Relaxed point defects in AgCN (R3m)

Each is one defect in a periodic cell, named by the atoms that it adds and removes. Nearby atoms may have rearranged, and its site needn't be the most stable one. Unless it was free, the lattice is the bulk crystal's, which may come from another functional.

One interstitial H atom (Ag16C16HN16, charge +1), loosely relaxed in r2SCAN+rVV10:
49
Lattice="5.7568 3.3237 -6.9973 -5.7568 3.3237 -6.9973 0 6.6474 6.9973" pbc="T T T"
C -0.107 6.585 -12.959
N -0.227 6.39 -11.82
H -0.415 6.191 -10.848
C -2.902 4.952 -9.784
Ag 1.253 7.483 -9.057
Ag 2.869 4.897 -8.583
N -2.869 4.991 -8.619
C -0.082 10.016 -8.128
C 0.121 6.693 -7.612
N -0.026 9.99 -6.963
Ag -0.021 3.325 -6.652
C 2.843 4.929 -6.563
N -0.323 6.425 -6.565
Ag -2.728 5.036 -6.536
C 2.972 8.463 -6.273
N 2.808 4.957 -5.398
Ag -2.938 8.272 -5.083
N 2.754 8.301 -5.137
Ag -0.019 9.788 -4.907
C -0.027 3.32 -4.625
C -2.912 4.991 -4.515
Ag -0.199 6.544 -4.497
N 2.804 11.607 -3.644
N -0.012 3.335 -3.459
N -3.076 4.976 -3.353
Ag 2.763 5.044 -3.342
Ag 5.607 6.733 -3.152
C -2.95 8.247 -3.06
Ag 2.798 8.278 -3.069
C 0 9.904 -2.888
C -0.065 6.616 -2.466
N -2.947 8.237 -1.893
N 0.018 9.981 -1.725
Ag 0.009 3.225 -1.402
C 2.786 4.953 -1.32
N 0.021 6.667 -1.298
Ag -2.185 5.528 -1.229
C 2.818 8.297 -1.042
N 2.793 4.914 -0.154
N 2.753 8.259 0.123
Ag -2.909 8.345 0.168
C -0.011 3.247 0.617
Ag 0.163 6.741 0.79
N -0.021 3.295 1.782
Ag 2.724 8.167 2.191
C -2.948 8.316 2.188
C 0.028 6.653 2.807
N -0.085 6.602 3.966
Ag -0.046 6.707 6.024

One interstitial H atom (Ag16C16HN16, charge -1), loosely relaxed in r2SCAN+rVV10:
49
Lattice="5.7568 3.3237 -6.9973 -5.7568 3.3237 -6.9973 0 6.6474 6.9973" pbc="T T T"
Ag 0.019 6.622 -12.076
C -2.833 5.019 -10.191
C 0.037 6.612 -10.054
N -2.857 5.012 -9.026
N 0.04 6.639 -8.89
C 2.901 4.914 -8.828
C 0.082 9.864 -8.18
N 2.871 4.955 -7.664
Ag -2.854 4.996 -6.985
N -0.04 9.881 -7.016
Ag -0.027 6.658 -6.847
Ag 0.031 3.37 -6.721
C 2.783 8.223 -6.71
Ag 2.957 4.983 -5.604
N 2.629 8.194 -5.552
C -2.958 8.289 -5.32
C -2.854 4.927 -4.961
Ag -0.018 10.016 -4.964
C -0.068 6.665 -4.824
C 0.04 3.403 -4.7
N -3.007 8.273 -4.156
N -2.862 4.914 -3.797
N -0.067 6.671 -3.66
C 2.923 5.01 -3.571
N 0.011 3.384 -3.536
Ag 3.109 8.293 -3.435
Ag 5.709 6.907 -3.2
C -0.04 9.985 -2.939
N 2.872 5.003 -2.407
Ag -3.007 8.202 -2.105
N -0.071 9.952 -1.775
Ag -2.826 4.954 -1.74
Ag -0.054 6.636 -1.61
Ag 0.053 3.407 -1.486
C 2.698 8.26 -1.417
Ag 2.838 4.973 -0.35
N 2.788 8.3 -0.251
N 0.099 0.084 -0.127
C -2.922 8.238 -0.074
C 0.062 6.808 0.413
C 0.081 3.21 0.526
N -2.907 8.238 1.091
N 0.172 6.976 1.564
N 0.075 3.007 1.678
Ag 2.921 8.352 1.787
H -0.885 5.027 2.933
Ag -2.843 8.163 3.141
Ag -0.115 6.516 3.695
C 0.114 6.85 5.707

B in place of one C atom (Ag16BC15N16, charge +1), loosely relaxed in r2SCAN+rVV10:
48
Lattice="5.7568 3.3237 -6.9973 -5.7568 3.3237 -6.9973 0 6.6474 6.9973" pbc="T T T"
B 0.016 6.769 -11.426
N -0.006 8.078 -11.036
Ag 3.07 4.925 -10.144
N -2.904 4.845 -9.256
Ag 0.258 8.912 -9.088
C 2.961 5.074 -8.116
Ag -1.538 7.353 -7.378
Ag -2.83 4.699 -7.197
C 0.218 9.728 -7.219
N 2.808 5.088 -6.959
Ag -0.017 12.621 -6.446
Ag 0.151 3.298 -6.188
N 0.12 10.085 -6.108
C -0.307 6.793 -5.882
N 3.162 8.238 -5.746
C -2.75 4.78 -5.167
Ag 2.43 5.157 -4.909
N 0.237 6.622 -4.863
C -3.193 8.232 -4.574
C 0.075 3.32 -4.185
Ag 0.065 11.306 -4.193
N -2.708 4.88 -4.006
Ag 3.036 8.274 -3.696
N -2.883 8.207 -3.449
C -2.919 11.583 -3.42
N -0.079 3.356 -3.03
C 2.656 4.985 -2.89
Ag 0.229 6.669 -2.805
C 0.099 10.41 -2.342
Ag -2.564 4.992 -1.95
N 2.884 4.771 -1.76
C 2.997 8.298 -1.672
Ag -2.705 8.254 -1.406
N 0.051 10.066 -1.229
Ag -0.222 3.175 -0.977
C 0.154 6.703 -0.804
N 3.004 8.337 -0.506
C -2.559 4.949 0.086
N 0.167 6.79 0.364
Ag 1.597 4.71 0.573
C -2.702 8.249 0.616
C 0.148 2.984 1.028
Ag 2.872 8.374 1.551
N -2.677 8.178 1.781
N 0.044 2.296 1.973
Ag 0.016 6.892 2.43
C -0.005 6.769 4.438
N 0.07 6.701 5.601

B in place of one C atom (Ag16BC15N16, charge -1), loosely relaxed in r2SCAN+rVV10:
48
Lattice="5.7568 3.3237 -6.9973 -5.7568 3.3237 -6.9973 0 6.6474 6.9973" pbc="T T T"
Ag 0.004 6.652 -13.579
B -0.011 6.644 -11.514
Ag -2.219 5.367 -10.622
Ag 2.224 5.369 -10.635
Ag 0.002 9.257 -10.625
N 0.009 6.662 -10.232
C 2.796 5.025 -8.655
C -2.79 5.034 -8.637
C -0.004 9.888 -8.638
Ag 0.009 6.661 -8.209
N -3.009 4.906 -7.494
N 3.011 4.892 -7.512
N -0.009 10.123 -7.492
C 0.01 6.655 -6.225
Ag -3.196 4.799 -5.407
Ag 3.244 4.757 -5.422
Ag -0.011 10.406 -5.403
C -0.002 3.34 -5.126
N 0.005 6.648 -5.061
C -2.863 8.298 -5.138
C 2.867 8.305 -5.111
N -0.007 3.382 -3.96
N -2.831 8.273 -3.971
N 2.832 8.283 -3.944
C -2.902 4.972 -3.392
C 2.896 4.965 -3.416
C -0.007 9.995 -3.398
Ag 0.003 6.642 -3.02
N 2.756 5.05 -2.257
N -2.772 5.048 -2.233
N -0.006 9.828 -2.24
Ag -0.007 3.442 -1.885
Ag -2.777 8.245 -1.891
Ag 2.785 8.256 -1.869
C -0.001 6.642 -1.021
Ag 2.845 5.011 -0.177
Ag 0.003 9.924 -0.162
Ag -2.844 5.009 -0.15
C -0.002 3.401 0.148
N -0.001 6.644 0.144
C -2.809 8.266 0.143
C 2.8 8.263 0.163
N -0.001 3.25 1.307
N -2.942 8.342 1.303
N 2.922 8.332 1.325
Ag 0 6.649 2.171
C 0.011 6.66 4.162
N 0.014 6.661 5.326

Cd in place of one Ag atom (Ag15C16CdN16, charge +1), loosely relaxed in r2SCAN+rVV10:
48
Lattice="5.7569 3.3238 -6.9973 -5.7569 3.3238 -6.9973 0 6.6475 6.9973" pbc="T T T"
C -0.036 6.864 -12.12
N -0.007 6.664 -10.975
Ag -2.781 4.984 -10.462
Ag 2.741 5.001 -10.437
Ag 0.006 6.573 -8.888
C -2.939 4.941 -8.444
C 2.938 4.938 -8.433
C 0.003 10.064 -8.418
N -3.044 4.907 -7.278
N 3.089 4.886 -7.27
N 0.001 9.976 -7.254
Ag 2.801 8.386 -6.961
C 0.019 6.555 -6.864
Ag -2.792 8.372 -6.938
N 0.017 6.568 -5.696
Ag -2.779 4.949 -5.215
Ag 2.743 4.969 -5.202
Ag 0.007 9.888 -5.19
C 0 3.276 -4.934
C -2.841 8.315 -4.922
C 2.856 8.318 -4.944
N 0.009 3.326 -3.767
N -2.863 8.271 -3.755
N 2.875 8.268 -3.777
Ag 0.001 6.623 -3.624
C -2.845 4.957 -3.191
C 2.833 4.973 -3.171
C 0.008 9.93 -3.177
N -2.897 4.967 -2.024
N 2.891 4.976 -2.004
N 0.002 9.94 -2.009
Ag 0.048 3.551 -1.716
Ag -2.842 8.221 -1.693
Ag 2.852 8.195 -1.718
C 0 6.597 -1.599
N 0.004 6.58 -0.43
Cd -0.149 0.829 -0.179
Ag -0.013 9.884 0.049
C 0.018 3.373 0.305
C -2.924 8.3 0.324
C 2.926 8.295 0.299
N 0.006 3.422 1.472
N -3.001 8.352 1.488
N 2.987 8.351 1.465
Ag 0.021 6.628 1.645
Ag 0.011 3.539 3.555
C 0.005 6.689 3.675
N -0.02 6.823 4.835

Cd in place of one Ag atom (Ag15C16CdN16, atomic moments summing to 0.6 μB), loosely relaxed in r2SCAN+rVV10:
48
Lattice="5.7569 3.3238 -6.9973 -5.7569 3.3238 -6.9973 0 6.6475 6.9973" pbc="T T T"
C -0.257 6.449 -12.202
N -0.162 6.63 -11.051
Ag 0.019 9.855 -10.122
N -2.812 5.064 -9.43
Ag -0.019 6.727 -9.003
Ag 2.793 5.069 -8.505
C 0.027 9.99 -8.104
Ag -2.836 4.955 -7.357
C 0.001 6.713 -6.984
N 0.036 10.1 -6.942
Ag 0.049 3.278 -6.626
C 2.826 4.997 -6.485
N 2.917 8.361 -5.924
N 0.002 6.739 -5.819
N 2.84 4.99 -5.319
C -2.754 5.075 -5.334
Ag -2.917 8.37 -5.005
Ag -0.001 9.977 -4.877
C 0.043 3.278 -4.602
N -2.816 5.064 -4.168
Ag 2.88 8.285 -3.87
Ag 0.004 6.691 -3.756
N -2.93 1.725 -3.571
N 0.047 3.309 -3.436
Ag 2.845 5.024 -3.254
C -2.881 8.302 -2.985
C 0.02 9.967 -2.854
Ag -2.876 4.956 -2.113
N -2.837 8.274 -1.819
C 2.857 8.311 -1.847
C -0.019 6.625 -1.738
N 0.039 10.012 -1.689
Ag 0.033 3.205 -1.375
C 2.842 4.995 -1.233
N 2.862 8.348 -0.682
N -0.037 6.64 -0.572
Cd -5.202 10.075 -0.259
C -2.855 4.995 -0.091
N 2.839 5 -0.067
Ag -2.811 8.389 0.241
C 0.019 3.201 0.643
Ag 2.836 8.248 1.381
Ag -0.026 6.624 1.488
N 0.029 3.243 1.809
C -2.877 8.344 2.262
C 2.879 8.298 3.403
C -0.134 6.553 3.497
N -0.235 6.533 4.663

Cd in place of one Ag atom (Ag15C16CdN16, charge -1), loosely relaxed in r2SCAN+rVV10:
48
Lattice="5.7569 3.3238 -6.9973 -5.7569 3.3238 -6.9973 0 6.6475 6.9973" pbc="T T T"
Cd -0.039 6.976 -13.292
C -0.316 6.14 -11.036
C 2.898 4.999 -10.17
N -0.143 6.677 -10.003
C -2.909 4.953 -9.305
N 2.909 5.003 -9.004
Ag 0.055 9.935 -8.68
N -2.904 5.02 -8.14
Ag -0.009 6.92 -7.994
N 0.051 3.452 -7.251
Ag 3.049 5.008 -6.939
C -2.879 8.353 -6.67
C 0.083 9.916 -6.667
Ag -3.185 4.877 -6.068
C -0.009 6.724 -5.99
C 2.922 8.307 -5.811
N -2.88 8.377 -5.505
N 0.089 9.978 -5.504
Ag 0.021 3.358 -5.188
C 2.86 5.001 -4.922
N -0.039 6.651 -4.829
N 2.911 8.355 -4.647
C -2.896 4.946 -4.058
N 2.863 5.036 -3.755
Ag -2.864 8.38 -3.445
Ag 0.028 10.134 -3.448
C 0.026 3.36 -3.166
N -2.873 4.997 -2.891
Ag -0.025 6.697 -2.786
Ag 2.876 8.28 -2.583
N 0.034 3.401 -1.998
Ag 2.892 5.057 -1.696
C -2.857 8.332 -1.42
C 0.035 10.079 -1.419
Ag -2.863 4.949 -0.834
C -0.005 6.734 -0.781
C 2.872 8.308 -0.559
N -2.867 8.346 -0.254
Ag 0.03 3.096 0.082
N 0.012 6.812 0.38
N 2.929 8.382 0.604
Ag -2.854 8.38 1.802
C 0.048 3.5 2.1
Ag 0.07 6.858 2.415
Ag 2.933 8.306 2.672
N 0.054 3.426 3.268
C -0.031 6.447 4.366
N -0.162 6.038 5.457

Cd in place of one Ag atom (Ag15C16CdN16, charge +1), loosely relaxed in HSE06:
48
Lattice="5.7569 3.3238 -6.9973 -5.7569 3.3238 -6.9973 0 6.6475 6.9973" pbc="T T T"
C -0.031 6.853 -12.12
N -0.004 6.655 -10.981
Ag -2.798 4.984 -10.457
Ag 2.76 5 -10.438
Ag 0.005 6.571 -8.906
C -2.951 4.94 -8.433
C 2.951 4.94 -8.412
C 0.004 10.059 -8.421
N -3.061 4.905 -7.276
N 3.106 4.888 -7.257
N 0 9.971 -7.265
Ag 2.795 8.383 -6.966
C 0.019 6.557 -6.867
Ag -2.78 8.363 -6.943
N 0.017 6.569 -5.706
Ag -2.8 4.948 -5.216
Ag 2.749 4.972 -5.196
Ag 0.008 9.91 -5.2
C 0.001 3.273 -4.93
C -2.838 8.312 -4.919
C 2.856 8.317 -4.942
N 0.01 3.33 -3.772
N -2.863 8.268 -3.76
N 2.875 8.265 -3.783
Ag -0.002 6.633 -3.628
C -2.838 4.962 -3.188
C 2.828 4.976 -3.165
C 0.008 9.93 -3.172
N -2.894 4.969 -2.029
N 2.89 4.977 -2.006
N 0.002 9.938 -2.011
Ag 0.045 3.563 -1.714
Ag -2.854 8.236 -1.692
Ag 2.862 8.209 -1.714
C 0 6.603 -1.588
N 0.003 6.588 -0.427
Cd -0.148 0.832 -0.175
Ag -0.015 9.879 0.047
C 0.017 3.363 0.311
C -2.93 8.304 0.333
C 2.931 8.299 0.312
N 0.004 3.405 1.471
N -3.007 8.354 1.49
N 2.99 8.354 1.47
Ag 0.019 6.632 1.641
Ag 0.011 3.514 3.546
C 0.007 6.689 3.669
N -0.018 6.816 4.823

Cd in place of one Ag atom (Ag15C16CdN16, atomic moments summing to 0.6 μB), relaxed in HSE06:
48
Lattice="5.7569 3.3238 -6.9973 -5.7569 3.3238 -6.9973 0 6.6475 6.9973" pbc="T T T"
C -0.248 6.474 -12.193
N -0.157 6.644 -11.048
Ag 0.031 9.896 -10.127
N -2.807 5.057 -9.435
Ag -0.045 6.718 -8.996
Ag 2.798 5.03 -8.511
C 0.029 9.991 -8.097
Ag -2.839 4.972 -7.364
C 0.005 6.712 -6.971
N 0.037 10.102 -6.942
Ag 0.055 3.312 -6.623
C 2.835 4.99 -6.482
N 2.915 8.353 -5.928
N 0.003 6.737 -5.813
N 2.845 4.981 -5.323
C -2.753 5.062 -5.328
Ag -2.92 8.336 -5.011
Ag 0.015 10.005 -4.875
C 0.043 3.277 -4.593
N -2.819 5.052 -4.169
Ag 2.879 8.311 -3.874
Ag -0.014 6.682 -3.759
N -2.931 1.72 -3.575
N 0.046 3.312 -3.434
Ag 2.837 4.994 -3.259
C -2.877 8.3 -2.984
C 0.019 9.961 -2.842
Ag -2.862 4.985 -2.117
N -2.834 8.268 -1.826
C 2.855 8.299 -1.843
C -0.016 6.621 -1.735
N 0.036 10.011 -1.684
Ag 0.049 3.23 -1.377
C 2.852 4.991 -1.229
N 2.859 8.34 -0.685
N -0.035 6.635 -0.576
Cd -5.245 10.047 -0.265
C -2.856 4.984 -0.089
N 2.844 4.995 -0.071
Ag -2.822 8.373 0.236
C 0.021 3.204 0.649
Ag 2.843 8.277 1.374
Ag -0.055 6.62 1.478
N 0.029 3.248 1.807
C -2.872 8.341 2.265
C 2.879 8.286 3.405
C -0.126 6.565 3.5
N -0.233 6.548 4.658

Cd in place of one Ag atom (Ag15C16CdN16, charge -1), loosely relaxed in HSE06:
48
Lattice="5.7569 3.3238 -6.9973 -5.7569 3.3238 -6.9973 0 6.6475 6.9973" pbc="T T T"
Cd -0.018 7.008 -13.309
C -0.306 6.153 -11.06
C 2.891 5.009 -10.163
N -0.125 6.646 -10.016
C -2.887 4.964 -9.309
N 2.898 5.013 -9.004
Ag 0.053 9.943 -8.669
N -2.87 5.037 -8.151
Ag 0.002 6.853 -7.986
N 0.043 3.453 -7.24
Ag 3.031 4.993 -6.944
C -2.886 8.337 -6.663
C 0.072 9.899 -6.646
Ag -3.176 4.895 -6.084
C 0 6.695 -5.978
C 2.924 8.317 -5.815
N -2.887 8.362 -5.505
N 0.079 9.965 -5.49
Ag 0.019 3.388 -5.185
C 2.861 5.003 -4.911
N -0.034 6.625 -4.824
N 2.902 8.369 -4.658
C -2.883 4.963 -4.06
N 2.855 5.036 -3.752
Ag -2.896 8.358 -3.445
Ag 0.036 10.108 -3.433
C 0.029 3.376 -3.154
N -2.859 5.022 -2.901
Ag -0.033 6.65 -2.793
Ag 2.884 8.305 -2.598
N 0.038 3.432 -1.994
Ag 2.866 5.025 -1.696
C -2.875 8.332 -1.41
C 0.034 10.064 -1.4
Ag -2.836 4.975 -0.846
C -0.007 6.726 -0.789
C 2.878 8.314 -0.564
N -2.891 8.349 -0.252
Ag 0.038 3.11 0.087
N 0.008 6.809 0.363
N 2.931 8.388 0.591
Ag -2.887 8.373 1.803
C 0.036 3.528 2.121
Ag 0.066 6.825 2.399
Ag 2.968 8.329 2.655
N 0.047 3.434 3.28
C -0.03 6.449 4.375
N -0.162 6.047 5.46

One N vacancy (Ag16C16N15, charge +1), loosely relaxed in r2SCAN+rVV10:
47
Lattice="5.7569 3.3238 -6.9973 -5.7569 3.3238 -6.9973 0 6.6475 6.9973" pbc="T T T"
Ag -0.352 6.481 -13.478
C 0.134 6.784 -11.345
Ag -2.692 5.086 -10.395
Ag -0.104 6.659 -9.267
C 0.035 9.96 -8.516
C 2.932 5.005 -8.442
C -2.884 4.976 -8.331
N 0.067 10.04 -7.352
N 3.01 4.992 -7.277
N -3.072 4.864 -7.18
C -0.05 6.637 -7.038
N -0.004 6.655 -5.864
Ag -4.006 4.338 -5.285
Ag 0.106 10.072 -5.295
Ag 3.039 5.007 -5.222
C 0.042 3.341 -5.027
C -2.853 8.344 -4.956
C 2.891 8.307 -5.043
N 0.021 3.395 -3.86
N 2.879 8.296 -3.871
N -2.813 8.293 -3.789
Ag 5.73 6.633 -3.551
Ag 0.013 6.663 -3.643
Ag 2.895 11.61 -3.473
C -3.188 4.792 -3.389
C 0.074 10.1 -3.28
C 3.017 4.977 -3.213
N -2.928 4.944 -2.259
N 0.06 10.014 -2.115
N 2.927 5.016 -2.049
Ag 0.021 3.468 -1.798
Ag 2.97 8.364 -1.757
Ag -2.747 8.261 -1.728
C 0.044 6.674 -1.503
N 0.058 6.678 -0.326
Ag -2.848 5 -0.123
Ag 0.041 9.958 -0.05
Ag 2.873 5.038 0.019
C 0.005 3.401 0.222
C -2.811 8.278 0.292
C 3.088 8.427 0.307
N -0.003 3.319 1.39
N -2.876 8.31 1.46
N 3.164 8.472 1.48
Ag 0.028 6.658 1.901
C -0.036 6.62 4.047
N -0.114 6.579 5.22

One N vacancy (Ag16C16N15, atomic moments summing to 0.6 μB), loosely relaxed in r2SCAN+rVV10:
47
Lattice="5.7569 3.3238 -6.9973 -5.7569 3.3238 -6.9973 0 6.6475 6.9973" pbc="T T T"
Ag -0.275 6.498 -13.523
C 0.16 6.76 -11.35
Ag 2.76 4.998 -10.461
Ag -2.541 5.187 -10.422
Ag -0.053 6.634 -9.217
C 0.013 9.941 -8.508
C -2.827 5.014 -8.38
C 2.881 5.014 -8.434
N 2.969 5.012 -7.27
N 0.062 10.021 -7.344
N -3.042 4.888 -7.236
C -0.044 6.627 -7.019
N -0.01 6.646 -5.845
Ag -3.945 4.372 -5.302
Ag 0.114 10.067 -5.288
Ag 3.041 5.032 -5.212
C 2.888 8.317 -5.062
C 0.026 3.337 -5.023
C -2.865 8.335 -4.948
N 0.003 3.394 -3.857
N 2.896 8.318 -3.892
N -2.821 8.281 -3.783
Ag 0.009 6.659 -3.655
Ag 5.679 6.498 -3.537
C -3.17 4.812 -3.391
C 0.07 10.02 -3.271
C 2.95 5.022 -3.197
N -2.912 4.961 -2.26
N 0.052 9.941 -2.106
N 2.861 5.05 -2.034
Ag -0.01 3.439 -1.798
Ag 3.067 8.421 -1.784
Ag -2.785 8.251 -1.724
C 0.048 6.676 -1.533
N 0.075 6.687 -0.358
Ag -2.863 5 -0.133
Ag 2.855 5.03 0.03
Ag 0.022 9.945 -0.045
C -0.027 3.419 0.223
C -2.807 8.248 0.297
C 3.135 8.462 0.28
N -0.043 3.358 1.391
N -2.858 8.265 1.465
N 3.202 8.502 1.453
Ag 0.048 6.663 1.85
C -0.005 6.641 3.982
N -0.08 6.6 5.155

One N vacancy (Ag16C16N15, charge +3), loosely relaxed in r2SCAN+rVV10:
47
Lattice="5.7569 3.3238 -6.9973 -5.7569 3.3238 -6.9973 0 6.6475 6.9973" pbc="T T T"
C -0.06 6.708 -12.086
Ag 0.085 6.902 -9.93
C -3.401 4.648 -8.457
C 0.032 10.486 -8.134
C 3.336 4.723 -8.029
C 0.162 6.865 -7.757
N -3.558 4.535 -7.3
N -0.009 10.691 -6.976
N 3.348 4.647 -6.853
Ag -0.034 3.605 -6.72
N 0.139 6.807 -6.586
Ag -2.698 8.151 -6.574
Ag -3.859 4.327 -5.207
C 2.865 8.257 -5.004
Ag -0.09 11.169 -4.929
Ag 3.677 4.343 -4.811
C -0.012 3.488 -4.691
Ag 0.152 6.754 -4.481
C -2.728 8.207 -4.546
N 2.795 8.207 -3.837
N -0.014 3.437 -3.522
N -2.741 8.216 -3.377
C -3.436 4.6 -3.193
Ag -5.702 6.968 -3.163
C -0.109 10.865 -2.895
C 3.416 4.47 -2.764
C 0.112 6.676 -2.409
N -2.981 4.859 -2.145
Ag 2.63 8.128 -1.76
N -0.08 10.493 -1.789
N 3.124 4.681 -1.653
Ag -0.042 3.591 -1.434
Ag -2.546 8.085 -1.307
N 0.064 6.64 -1.233
Ag -2.836 4.968 -0.057
C 2.684 8.169 0.271
C -0.012 3.465 0.601
C -2.678 8.17 0.713
Ag -0.036 6.62 0.904
N 2.737 8.201 1.442
N 0.026 3.306 1.765
N -2.851 8.286 1.872
C -0.086 6.601 3.012
Ag 2.418 8.019 3.502
Ag -2.437 8.102 3.93
N -0.125 6.599 4.192
Ag -0.135 6.727 6.64

One N vacancy (Ag16C16N15, charge -1), loosely relaxed in r2SCAN+rVV10:
47
Lattice="5.7569 3.3238 -6.9973 -5.7569 3.3238 -6.9973 0 6.6475 6.9973" pbc="T T T"
Ag 0.202 6.769 -13.429
C 0.275 6.796 -11.432
Ag 1.169 5.392 -10.278
Ag -0.501 8.276 -10.293
Ag -1.907 5.544 -9.7
C 2.426 4.795 -8.753
C -0.387 9.674 -8.769
Ag 0.277 6.807 -8.101
N 3.105 4.733 -7.801
C -2.528 5.188 -7.757
N -0.097 10.288 -7.816
N -2.919 4.959 -6.679
Ag 2.97 8.365 -6.298
C 0.078 6.696 -6.037
C -0.011 3.295 -5.795
Ag 3.66 5.318 -5.79
C -2.911 8.312 -5.78
Ag 0.674 10.487 -5.799
N -0.166 6.554 -4.909
N -0.045 3.278 -4.632
Ag -3.386 4.682 -4.629
N -2.946 8.284 -4.617
C 3.02 8.395 -4.238
C 2.726 5.179 -3.966
C 0.09 9.746 -3.977
N 2.994 8.378 -3.07
N 2.362 5.052 -2.857
Ag -0.203 6.53 -2.864
N -0.207 9.495 -2.868
Ag 0.024 3.362 -2.584
C -3.094 4.859 -2.593
Ag -2.837 8.313 -2.567
N -2.984 4.926 -1.429
Ag 3.129 8.451 -0.985
C -0.036 6.628 -0.86
Ag 2.632 5.025 -0.795
Ag -0.097 9.751 -0.809
C -0.098 3.421 -0.567
C -2.845 8.18 -0.55
N 0.119 6.718 0.292
N -0.325 3.406 0.582
N -2.964 7.994 0.601
C 3.233 8.512 1.06
N 3.363 8.593 2.224
Ag 0.258 6.794 2.335
C 0.271 6.809 4.333
N 0.216 6.779 5.498

One N vacancy (Ag16C16N15, charge +1), relaxed in HSE06:
47
Lattice="5.7569 3.3238 -6.9973 -5.7569 3.3238 -6.9973 0 6.6475 6.9973" pbc="T T T"
Ag -0.326 6.49 -13.5
C 0.212 6.809 -11.354
Ag -2.698 5.083 -10.397
Ag -0.048 6.673 -9.266
C 0.027 9.985 -8.506
C 2.934 4.992 -8.434
C -2.865 4.987 -8.336
N 2.992 4.995 -7.275
N 0.064 10.036 -7.348
N -3.034 4.888 -7.189
C -0.035 6.641 -7.048
Ag -2.875 8.332 -6.966
N -0.002 6.654 -5.88
Ag -3.979 4.351 -5.313
Ag 0.093 10.029 -5.287
Ag 2.985 5.024 -5.215
C 2.893 8.311 -5.066
C 0.032 3.344 -5.008
C -2.855 8.327 -4.94
N 2.878 8.298 -3.901
N 0.014 3.395 -3.849
N -2.816 8.28 -3.78
Ag -0.003 6.655 -3.653
Ag 2.908 11.589 -3.464
C -3.222 4.777 -3.405
C 0.069 10.078 -3.267
C 2.993 4.99 -3.196
N -2.944 4.937 -2.289
N 0.052 10.014 -2.109
N 2.923 5.014 -2.038
Ag 0.022 3.444 -1.786
Ag 2.925 8.333 -1.773
Ag -2.774 8.267 -1.717
C 0.038 6.674 -1.499
N 0.059 6.682 -0.33
Ag -2.841 5.002 -0.151
Ag 0.022 9.981 -0.039
C 0.009 3.387 0.241
C -2.822 8.285 0.312
C 3.076 8.419 0.304
N 0.001 3.313 1.401
N -2.88 8.313 1.473
N 3.155 8.465 1.468
Ag 0.051 6.674 1.9
Ag -0.032 3.342 3.461
C -0.014 6.635 4.049
N -0.093 6.594 5.215

One N vacancy (Ag16C16N15, atomic moments summing to 0.5 μB), loosely relaxed in HSE06:
47
Lattice="5.7569 3.3238 -6.9973 -5.7569 3.3238 -6.9973 0 6.6475 6.9973" pbc="T T T"
Ag -0.231 6.52 -13.544
C 0.231 6.79 -11.346
Ag 2.786 4.992 -10.463
Ag -2.579 5.163 -10.435
Ag -0.028 6.641 -9.219
C 0.012 9.949 -8.5
C -2.819 5.023 -8.382
C 2.882 5.009 -8.428
N 2.964 5.013 -7.271
N 0.063 10.021 -7.343
N -3.027 4.899 -7.245
C -0.046 6.627 -7.031
N -0.017 6.644 -5.863
Ag -3.913 4.389 -5.314
Ag 0.109 10.024 -5.285
Ag 2.983 5.05 -5.212
C 2.892 8.321 -5.076
C 0.024 3.333 -5.009
C -2.866 8.33 -4.938
N 0.002 3.387 -3.85
N 2.901 8.322 -3.913
N -2.825 8.279 -3.78
Ag -0.002 6.654 -3.661
Ag 5.699 6.542 -3.537
C -3.201 4.8 -3.391
C 0.068 9.995 -3.259
C 2.932 5.034 -3.188
N -2.934 4.953 -2.27
N 0.048 9.925 -2.101
N 2.85 5.055 -2.031
Ag -0.004 3.42 -1.792
Ag 3.017 8.392 -1.792
Ag -2.804 8.263 -1.722
C 0.039 6.674 -1.519
N 0.069 6.687 -0.351
Ag -2.858 5.002 -0.152
Ag 2.857 5.008 0.033
Ag 0.008 9.962 -0.039
C -0.024 3.425 0.235
C -2.798 8.242 0.305
C 3.125 8.455 0.283
N -0.043 3.372 1.395
N 3.193 8.495 1.447
N -2.844 8.253 1.466
Ag 0.07 6.681 1.86
C 0.007 6.646 3.994
N -0.068 6.606 5.159

One N vacancy (Ag16C16N15, charge +3), loosely relaxed in HSE06:
47
Lattice="5.7569 3.3238 -6.9973 -5.7569 3.3238 -6.9973 0 6.6475 6.9973" pbc="T T T"
C -0.075 6.679 -12.111
Ag 0.054 6.815 -9.932
C -3.419 4.638 -8.419
C 0.032 10.523 -8.122
C 3.322 4.723 -8.023
C 0.148 6.837 -7.748
N -3.582 4.528 -7.267
Ag 2.862 8.252 -7.041
N -0.001 10.755 -6.979
N 3.391 4.628 -6.861
Ag -0.025 3.665 -6.736
N 0.131 6.787 -6.586
Ag -2.662 8.121 -6.611
Ag -3.892 4.327 -5.183
C 2.844 8.246 -4.984
Ag -0.064 11.141 -4.938
Ag 3.687 4.359 -4.83
C -0.006 3.534 -4.69
C -2.7 8.194 -4.563
Ag 0.104 6.731 -4.456
N 2.769 8.196 -3.824
N -0.004 3.495 -3.528
N -2.7 8.201 -3.4
C -3.573 4.531 -3.151
C -0.091 10.995 -2.898
C 3.571 4.405 -2.784
C 0.071 6.664 -2.366
N -3.104 4.801 -2.124
N -0.066 10.597 -1.809
N 3.239 4.63 -1.695
Ag 2.633 8.136 -1.749
Ag -0.02 3.612 -1.443
Ag -2.549 8.097 -1.322
N 0.027 6.629 -1.199
C 2.699 8.186 0.297
C 0.009 3.443 0.597
C -2.715 8.204 0.709
Ag -0.009 6.609 0.922
N 2.743 8.21 1.462
N 0.04 3.3 1.755
N -2.871 8.309 1.862
C -0.055 6.606 3.014
Ag 2.391 8.002 3.521
Ag 0.064 3.766 3.814
Ag -2.405 8.064 3.914
N -0.101 6.602 4.185
Ag -0.118 6.691 6.559
